Relaxed structures: P63/mmc Zr(0001) on Pm-3m NdB6(111)

13 cells of Zr(0001) on 4 of NdB6(111), with [2-750] along [10-1]; the film is strained by +0.0% and +0.0% in the plane and +0.1% along its normal. The learned potential PET-MAD placed the film on the substrate, for up to three pairs of terminations. DFT then relaxed up to 6 Å on each side of the interface, with the rest of the substrate held and the rest of the film rigid, and the same atoms of each slab alone.

The strained slab of P63/mmc Zr(0001) alone (Zr65), relaxed in r2SCAN+rVV10:
65
Lattice="11.6651 0 0 -5.8326 10.1023 0 0 0 24" pbc="T T F"
Zr 7.222 0.343 6.969
Zr 10.362 1.12 6.968
Zr 1.839 1.898 6.97
Zr 4.978 2.675 6.971
Zr 8.121 3.452 6.971
Zr -0.405 4.23 6.971
Zr 2.737 5.006 6.968
Zr 5.877 5.783 6.969
Zr -2.647 6.56 6.969
Zr 0.494 7.337 6.968
Zr 3.634 8.114 6.971
Zr -4.891 8.892 6.969
Zr -1.75 9.669 6.969
Zr 2.283 0.074 9.377
Zr 5.422 0.852 9.378
Zr 8.563 1.627 9.375
Zr 0.038 2.405 9.378
Zr 3.178 3.183 9.374
Zr 6.32 3.96 9.379
Zr -2.204 4.738 9.376
Zr 0.937 5.515 9.378
Zr 4.078 6.291 9.376
Zr 7.217 7.068 9.376
Zr -1.306 7.846 9.375
Zr 1.833 8.622 9.377
Zr 4.974 9.4 9.377
Zr 7.211 0.333 12
Zr 10.352 1.111 12
Zr 1.827 1.888 12
Zr 4.968 2.665 12
Zr 8.108 3.442 12
Zr -0.416 4.219 12
Zr 2.725 4.996 12
Zr 5.865 5.773 12
Zr -2.659 6.55 12
Zr 0.481 7.327 12
Zr 3.622 8.104 12
Zr -4.903 8.881 12
Zr -1.762 9.659 12
Zr 2.276 0.076 14.607
Zr 5.417 0.853 14.607
Zr 8.557 1.63 14.607
Zr 0.033 2.407 14.607
Zr 3.173 3.184 14.607
Zr 6.314 3.961 14.607
Zr -2.211 4.738 14.607
Zr 0.93 5.515 14.607
Zr 4.071 6.292 14.607
Zr 7.211 7.069 14.607
Zr -1.313 7.847 14.607
Zr 1.827 8.624 14.607
Zr 4.968 9.401 14.607
Zr 7.204 0.33 17.035
Zr 10.344 1.107 17.035
Zr 1.82 1.884 17.035
Zr 4.96 2.661 17.035
Zr 8.101 3.438 17.035
Zr -0.424 4.215 17.035
Zr 2.717 4.992 17.035
Zr 5.858 5.769 17.035
Zr -2.667 6.547 17.035
Zr 0.474 7.324 17.035
Zr 3.614 8.101 17.035
Zr -4.91 8.878 17.035
Zr -1.77 9.655 17.035
